Relaxed crystal structures

K8HfMo6O24 (P21/c), relaxed in r2SCAN:
{"group": "P2_1/c", "cell": {"a": 10.224, "b": 11.805, "c": 13.068, "beta": 118.8}, "sites": [["K", "4e", 0.1684, 0.0598, 0.7844], ["K", "4e", 0.185, 0.7044, 0.7912], ["K", "4e", 0.3543, 0.5745, 0.11], ["K", "4e", 0.4004, 0.2172, 0.0797], ["Hf", "2a", 0, 0, 0], ["Mo", "4e", 0.021, 0.1784, 0.4941], ["Mo", "4e", 0.2347, 0.1019, 0.2983], ["Mo", "4e", 0.3858, 0.6091, 0.5983], ["O", "4e", 0.0219, 0.1683, 0.9708], ["O", "4e", 0.067, 0.6553, 0.9218], ["O", "4e", 0.0773, 0.027, 0.1772], ["O", "4e", 0.0898, 0.6127, 0.141], ["O", "4e", 0.1789, 0.221, 0.3487], ["O", "4e", 0.2008, 0.123, 0.5737], ["O", "4e", 0.2147, 0.5244, 0.5218], ["O", "4e", 0.3255, 0.0042, 0.4098], ["O", "4e", 0.36, 0.1447, 0.2515], ["O", "4e", 0.381, 0.6854, 0.7114], ["O", "4e", 0.396, 0.7053, 0.5003], ["O", "4e", 0.4601, 0.0179, 0.8467]]}

K2ZnMo2O8 (P-3m1), relaxed in r2SCAN:
{"group": "P-3m1", "cell": {"a": 5.878, "c": 7.627}, "sites": [["K", "2d", "1/3", "2/3", 0.1977], ["Zn", "1a", 0, 0, 0], ["Mo", "2d", "1/3", "2/3", 0.7585], ["O", "2d", "1/3", "2/3", 0.5323], ["O", "6i", 0.1702, 0.8298, 0.8435]]}

Rb3LiZn2Mo4O16 (I-42d), relaxed in r2SCAN:
{"group": "I-42d", "cell": {"a": 11.954, "c": 11.733}, "sites": [["Li", "4a", 0, 0, 0], ["Rb", "4b", 0, 0, 0.5], ["Zn", "8d", 0.6262, 0.25, 0.125], ["Rb", "8d", 0.1184, 0.25, 0.125], ["Mo", "16e", 0.1072, 0.3579, 0.4826], ["O", "16e", 0.1883, 0.4442, 0.5668], ["O", "16e", 0.1713, 0.2215, 0.48], ["O", "16e", 0.1021, 0.417, 0.346], ["O", "16e", 0.9696, 0.3527, 0.5448]]}

Rb3CuZn2Mo4O16 (I-42d), relaxed in r2SCAN:
{"group": "I-42d", "cell": {"a": 11.912, "c": 11.86}, "sites": [["Cu", "4a", 0, 0, 0], ["Rb", "4b", 0, 0, 0.5], ["Zn", "8d", 0.6252, 0.25, 0.125], ["Rb", "8d", 0.1197, 0.25, 0.125], ["Mo", "16e", 0.1095, 0.358, 0.4847], ["O", "16e", 0.1921, 0.4441, 0.5675], ["O", "16e", 0.1727, 0.2205, 0.4809], ["O", "16e", 0.1044, 0.4179, 0.3488], ["O", "16e", 0.9714, 0.3538, 0.5468]]}

Cu2ZnMo2O8 (P21/c), relaxed in r2SCAN:
{"group": "P2_1/n", "cell": {"a": 7.705, "b": 8.503, "c": 5.491, "beta": 98.77}, "sites": [["Cu", "4e", 0.6424, 0.1316, 0.0865], ["Zn", "2d", 0, 0, 0.5], ["Mo", "4e", 0.1761, 0.2058, 0.0367], ["O", "4e", 0.0102, 0.1162, 0.8176], ["O", "4e", 0.0972, 0.2133, 0.329], ["O", "4e", 0.2428, 0.3952, 0.9261], ["O", "4e", 0.3588, 0.0807, 0.0709]]}

Cu2ZnMo2O8 (R3), relaxed in r2SCAN:
{"group": "R3", "cell": {"a": 14.397, "c": 9.492}, "sites": [["Mo", "9b", 0.1933, 0.9814, 0.75], ["Mo", "9b", 0.808, 0.0395, 0.2459], ["Zn", "9b", 0.1949, 0.942, 0.098], ["Cu", "9b", 0.8159, 0.0146, 0.5453], ["Cu", "9b", 0.8291, 0.046, 0.9203], ["O", "9b", 0.195, 0.1063, 0.7322], ["O", "9b", 0.3271, 1.0081, 0.7513], ["O", "9b", 0.1243, 0.9126, 0.9105], ["O", "9b", 0.1232, 0.8995, 0.6072], ["O", "9b", 0.8031, 0.9133, 0.2419], ["O", "9b", 0.6756, 0.0135, 0.2223], ["O", "9b", 0.892, 0.116, 0.0986], ["O", "9b", 0.8603, 0.1196, 0.4042]]}

LiZn2VMoO8 (R3), relaxed in r2SCAN:
{"group": "R3", "cell": {"a": 14.527, "c": 9.469}, "sites": [["Mo", "9b", 0.1946, 0.9841, 0.75], ["V", "9b", 0.7996, 0.02, 0.2434], ["Zn", "9b", 0.192, 0.9824, 0.1049], ["Zn", "9b", 0.7962, 0.0216, 0.572], ["Li", "9b", 0.8116, 0.0187, 0.9197], ["O", "9b", 0.2109, 0.1147, 0.7384], ["O", "9b", 0.3191, 0.9919, 0.7502], ["O", "9b", 0.1273, 0.9268, 0.912], ["O", "9b", 0.1169, 0.9034, 0.6115], ["O", "9b", 0.7728, 0.8926, 0.2371], ["O", "9b", 0.6771, 0.0135, 0.2409], ["O", "9b", 0.8753, 0.0897, 0.0976], ["O", "9b", 0.8623, 0.078, 0.3955]]}

RbZn2VMoO8 (P21/c), relaxed in r2SCAN+U:
{"group": "P2_1/a", "cell": {"a": 9.786, "b": 10.458, "c": 9.27, "beta": 88.08}, "sites": [["Rb", "4e", 0.3914, 0.0831, 0.2288], ["Zn", "4e", 0.0617, 0.191, 0.9537], ["Zn", "4e", 0.2613, 0.4265, 0.4226], ["V", "4e", 0.2596, 0.4173, 0.067], ["Mo", "4e", 0.0557, 0.2017, 0.569], ["O", "4e", 0.1924, 0.063, 0.9986], ["O", "4e", 0.1347, 0.361, 0.9586], ["O", "4e", 0.3964, 0.3169, 0.0688], ["O", "4e", 0.1881, 0.428, 0.24], ["O", "4e", 0.1818, 0.0917, 0.5035], ["O", "4e", 0.1195, 0.3604, 0.5582], ["O", "4e", 0.4119, 0.3105, 0.4584], ["O", "4e", 0.0105, 0.1637, 0.7478]]}

Li2ZnMo2O8 (R3), relaxed in r2SCAN+U:
{"group": "R3", "cell": {"a": 14.586, "c": 9.601}, "sites": [["Mo", "9b", 0.1926, 0.9821, 0.75], ["Mo", "9b", 0.7998, 0.0201, 0.2457], ["Zn", "9b", 0.1966, 0.9773, 0.0896], ["Li", "9b", 0.8068, 0.0199, 0.5824], ["Li", "9b", 0.8115, 0.0239, 0.9108], ["O", "9b", 0.2064, 0.1096, 0.7456], ["O", "9b", 0.32, 0.995, 0.7466], ["O", "9b", 0.1255, 0.9166, 0.911], ["O", "9b", 0.1179, 0.9063, 0.6117], ["O", "9b", 0.7853, 0.8921, 0.2368], ["O", "9b", 0.6725, 0.0059, 0.2411], ["O", "9b", 0.8771, 0.0941, 0.0953], ["O", "9b", 0.8602, 0.0809, 0.4004]]}

Li2ZnMo2O8 (R3), relaxed in r2SCAN:
{"group": "R3", "cell": {"a": 14.578, "c": 9.6}, "sites": [["Mo", "9b", 0.1925, 0.982, 0.75], ["Mo", "9b", 0.7998, 0.0201, 0.245], ["Zn", "9b", 0.1967, 0.9774, 0.0894], ["Li", "9b", 0.8071, 0.0201, 0.5816], ["Li", "9b", 0.8114, 0.0239, 0.9102], ["O", "9b", 0.2064, 0.1095, 0.7451], ["O", "9b", 0.3201, 0.9952, 0.7467], ["O", "9b", 0.1253, 0.9166, 0.9109], ["O", "9b", 0.1181, 0.9062, 0.6116], ["O", "9b", 0.7854, 0.892, 0.2368], ["O", "9b", 0.6724, 0.0057, 0.2404], ["O", "9b", 0.877, 0.094, 0.0946], ["O", "9b", 0.8604, 0.0813, 0.3994]]}

Li2ZnMo2O8 (P1), relaxed in r2SCAN+U:
{"group": "P1", "cell": {"a": 9.031, "b": 8.912, "c": 9.005, "alpha": 106.85, "beta": 108.72, "gamma": 108.08}, "sites": [["Zn", "1a", 0.796, 0.564, 0.389], ["Zn", "1a", 0.5584, 0.3837, 0.7874], ["Zn", "1a", 0.8482, 0.1068, 0.2924], ["Li", "1a", 0.4154, 0.5917, 0.2051], ["Li", "1a", 0.3681, 0.7849, 0.5625], ["Li", "1a", 0.2722, 0.8568, 0.1107], ["Li", "1a", 0.1239, 0.8718, 0.7297], ["Li", "1a", 0.0944, 0.2587, 0.8705], ["Li", "1a", 0.7116, 0.116, 0.8935], ["Mo", "1a", 0.9428, 0.5096, 0.7589], ["Mo", "1a", 0.7507, 0.9282, 0.5454], ["Mo", "1a", 0.5177, 0.7641, 0.9477], ["Mo", "1a", 0.0379, 0.4566, 0.2209], ["Mo", "1a", 0.2052, 0.0339, 0.4606], ["Mo", "1a", 0.457, 0.2222, 0.0541], ["O", "1a", 0.9488, 0.6303, 0.6255], ["O", "1a", 0.6233, 0.94, 0.6572], ["O", "1a", 0.6148, 0.6196, 0.928], ["O", "1a", 0.0085, 0.3329, 0.3397], ["O", "1a", 0.3031, -0.0017, 0.3257], ["O", "1a", 0.3388, 0.3463, 0.0409], ["O", "1a", 0.05, 0.3799, 0.7329], ["O", "1a", 0.7308, 0.0556, 0.43], ["O", "1a", 0.4183, 0.7382, 0.0835], ["O", "1a", 0.9106, 0.5711, 0.2408], ["O", "1a", 0.2227, 0.9036, 0.5753], ["O", "1a", 0.5643, 0.2385, 0.919], ["O", "1a", 0.0474, 0.6625, 0.9746], ["O", "1a", 0.9685, 0.0063, 0.698], ["O", "1a", 0.6818, 0.9914, 0.044], ["O", "1a", 0.9574, 0.3044, 0.0031], ["O", "1a", -0.0181, 0.9792, 0.3386], ["O", "1a", 0.3112, 0.0021, 0.9799], ["O", "1a", 0.7227, 0.3749, 0.7011], ["O", "1a", 0.6651, 0.7027, 0.3932], ["O", "1a", 0.3647, 0.7148, 0.7447], ["O", "1a", 0.2624, 0.602, 0.3157], ["O", "1a", 0.3207, 0.2579, 0.6142], ["O", "1a", 0.6211, 0.3166, 0.2709]]}

Rb3Li2GaMo4O16 (I-42d), relaxed in r2SCAN+U:
{"group": "I-42d", "cell": {"a": 11.826, "c": 11.91}, "sites": [["Ga", "4a", 0, 0, 0], ["Rb", "4b", 0, 0, 0.5], ["Li", "8d", 0.6243, 0.25, 0.125], ["Rb", "8d", 0.1367, 0.25, 0.125], ["Mo", "16e", 0.1047, 0.357, 0.48], ["O", "16e", 0.1918, 0.4378, 0.5643], ["O", "16e", 0.1643, 0.2215, 0.4731], ["O", "16e", 0.1001, 0.4243, 0.3391], ["O", "16e", 0.9703, 0.3527, 0.5417]]}

RbZn2VMoO8 (P21/c), relaxed in r2SCAN:
{"group": "P2_1/a", "cell": {"a": 9.785, "b": 10.455, "c": 9.265, "beta": 88.09}, "sites": [["Rb", "4e", 0.3918, 0.0831, 0.2287], ["Zn", "4e", 0.0619, 0.191, 0.9533], ["Zn", "4e", 0.2614, 0.4265, 0.4226], ["V", "4e", 0.2597, 0.4172, 0.0668], ["Mo", "4e", 0.0561, 0.2014, 0.5685], ["O", "4e", 0.1924, 0.0629, 0.9986], ["O", "4e", 0.1346, 0.3611, 0.9585], ["O", "4e", 0.3964, 0.3167, 0.0681], ["O", "4e", 0.1884, 0.4277, 0.2399], ["O", "4e", 0.1824, 0.0918, 0.5029], ["O", "4e", 0.1196, 0.3603, 0.5582], ["O", "4e", 0.4124, 0.3107, 0.4578], ["O", "4e", 0.0108, 0.1631, 0.7472]]}

RbZn2VMoO8 (C2/c), relaxed in r2SCAN:
{"group": "I2/c", "cell": {"a": 9.36, "b": 14.168, "c": 16.065, "beta": 117.24}, "sites": [["Rb", "8f", 0.2683, 0.0044, 0.0661], ["V", "8f", 0.0071, 0.1753, 0.1063], ["Zn", "8f", -0.0018, 0.1797, 0.6026], ["Zn", "8f", 0.707, 0.1369, 0.17], ["Mo", "8f", 0.6932, 0.1116, 0.6712], ["O", "8f", 0.0038, 0.1296, 0.005], ["O", "8f", 0.6152, 1.0033, 0.1452], ["O", "8f", 0.8395, 0.1327, 0.1091], ["O", "8f", 0.813, 0.1349, 0.6148], ["O", "8f", 0.0096, 0.2954, 0.1072], ["O", "8f", 0.0243, 0.3124, 0.6305], ["O", "8f", 0.1791, 0.1343, 0.197], ["O", "8f", 0.1917, 0.1245, 0.7064]]}

RbZn2VMoO8 (R3), relaxed in r2SCAN:
{"group": "R3", "cell": {"a": 5.114, "c": 25.512}, "sites": [["Rb", "3a", 0, 0, 0], ["Zn", "3a", 0, 0, 0.1531], ["Zn", "3a", 0, 0, 0.8157], ["V", "3a", 0, 0, 0.4202], ["Mo", "3a", 0, 0, 0.5592], ["O", "3a", 0, 0, 0.3562], ["O", "3a", 0, 0, 0.6265], ["O", "9b", 0.658, 0.6724, 0.1101], ["O", "9b", 0.3323, 0.3294, 0.8699]]}

RbZn2VMoO8 (P-1), relaxed in r2SCAN:
{"group": "P-1", "cell": {"a": 10.217, "b": 5.128, "c": 8.947, "alpha": 73.44, "beta": 106.56, "gamma": 120.08}, "sites": [["Rb", "1a", 0, 0, 0], ["Rb", "1d", 0.5, 0, 0], ["Zn", "2i", 0.0832, 0.8369, 0.5018], ["Zn", "2i", 0.5843, 0.8253, 0.5086], ["V", "2i", 0.2171, 0.5733, 0.3006], ["Mo", "2i", 0.7132, 0.57, 0.28], ["O", "2i", 0.1858, 0.6425, 0.1076], ["O", "2i", 0.3909, 0.5539, 0.3716], ["O", "2i", 0.2273, 0.8646, 0.3772], ["O", "2i", 0.0689, 0.2251, 0.3711], ["O", "2i", 0.6787, 0.6335, 0.0765], ["O", "2i", 0.8927, 0.5551, 0.3463], ["O", "2i", 0.7213, 0.8804, 0.3428], ["O", "2i", 0.5587, 0.2134, 0.3467]]}
